Relaxed structures from a DFT study of these cases:
- bulk wurtzite Al0.75Sc0.25N; ordered alloy with zigzag chains of the rarer cation, stress-free
- bulk bcc Cr; stress-free
- a shorted capacitor of wurtzite Al0.75Sc0.25N (0001) between Cr(111) electrodes; 8 cation planes thick, ordered alloy with zigzag chains of the rarer cation, bcc Cr strained to fit the film, abrupt single-domain model

They can include metastable forms, forms that only their symmetry keeps from distorting, and reference structures, such as a clean host or a free molecule. Many lattices were held, and may come from another functional. Learned potentials proposed many of the starting structures, and made any amorphous part.

An electrode's bulk crystal (Cr), relaxed in r2SCAN+rVV10 with the lattice free:
{"group": "Im-3m", "cell": {"a": 2.82}, "sites": [["Cr", "2a", 0, 0, 0]]}

A periodic stack of film and electrode (24 Al, 30 Cr, 32 N and 8 Sc atoms), relaxed in r2SCAN+rVV10 with its third lattice vector free:
94
Lattice="6.4267 0 0 -3.2458 5.5843 0 -1.971 -2.6218 29.7203" pbc="T T T"
N 3.295 -0.077 1.855
N -1.702 2.763 1.853
N 1.535 2.99 1.852
N -0.062 -0.069 2.006
Al 4.787 0.899 2.43
Sc 1.64 0.996 2.382
Al -0.084 3.735 2.436
Al 3.151 3.701 2.485
N 4.677 0.98 4.322
N 3.155 3.576 4.352
N -0.082 3.704 4.352
N 1.653 0.979 4.52
Sc -0.071 -0.035 4.913
Al 3.199 -0.022 4.937
Al -1.676 2.763 4.932
Al 1.543 2.811 4.952
N 3.299 -0.083 6.82
N -1.652 2.782 6.847
N 1.548 2.923 6.829
N -0.105 -0.054 7.048
Al 4.757 0.934 7.442
Sc 1.633 0.959 7.414
Al -0.047 3.72 7.427
Al 3.159 3.681 7.443
N 4.645 0.994 9.315
N 3.151 3.556 9.319
N -0.07 3.705 9.347
N 1.646 0.968 9.549
Sc -0.103 -0.051 9.85
Al 3.202 -0.03 9.946
Al -1.68 2.769 9.929
Al 1.547 2.81 9.956
N 3.309 -0.088 11.822
N 1.544 2.926 11.845
N -1.657 2.785 11.852
N -0.139 -0.074 11.951
Sc 1.597 0.924 12.311
Al -1.653 0.921 12.44
Al -3.273 3.705 12.444
Al -0.055 3.727 12.43
N -1.714 0.987 14.331
N -3.26 3.61 14.342
N 1.646 0.939 14.395
N -0.078 3.726 14.363
Al 1.551 2.759 14.834
Al 3.199 0.032 14.925
Al -1.676 2.767 14.913
Sc -0.038 -0.016 15.023
N 1.498 2.792 16.68
N 3.302 0.002 16.809
N -1.673 2.771 16.868
N -0.062 -0.145 17.22
Al 0.009 3.77 17.216
Al -3.414 3.571 17.347
Al -1.64 0.842 17.607
Sc 1.683 0.998 17.795
Cr -1.606 3.013 18.926
Cr 0.095 -0.538 19.407
Cr 0.458 3.175 19.731
Cr -3.832 2.969 20.229
Cr 2.352 -0.529 20.347
Cr -1.059 1.255 20.267
Cr 1.249 1.223 21.16
Cr -1.902 -0.63 21.263
Cr -1.897 3.146 21.319
Cr 0.219 -0.602 22.102
Cr -3.002 1.234 22.127
Cr 0.237 3.095 22.126
Cr 2.373 -0.607 23.027
Cr -0.851 1.235 23.023
Cr -4.077 3.115 23.02
Cr -1.911 -0.615 23.911
Cr 1.288 1.249 23.876
Cr -1.934 3.118 23.886
Cr 0.235 -0.612 24.799
Cr -3.008 1.245 24.77
Cr 0.205 3.098 24.783
Cr 2.335 -0.518 25.691
Cr -0.753 1.229 25.699
Cr -4.147 3.03 25.727
Cr -1.995 3.097 26.384
Cr -1.863 -0.64 26.471
Cr 1.269 1.218 26.821
Cr 3.151 -2.169 27.358
Cr -2.698 1.225 27.377
Cr 0.244 -0.847 27.519
N 1.127 0.8 28.84
N 2.861 -1.786 29.187
N -2.194 1.108 29.21
N -0.219 -1.536 29.365
Sc -5.056 2.8 29.58
Al 2.72 0.02 29.665
Al -0.519 0.271 29.717
Al -1.986 2.95 29.681
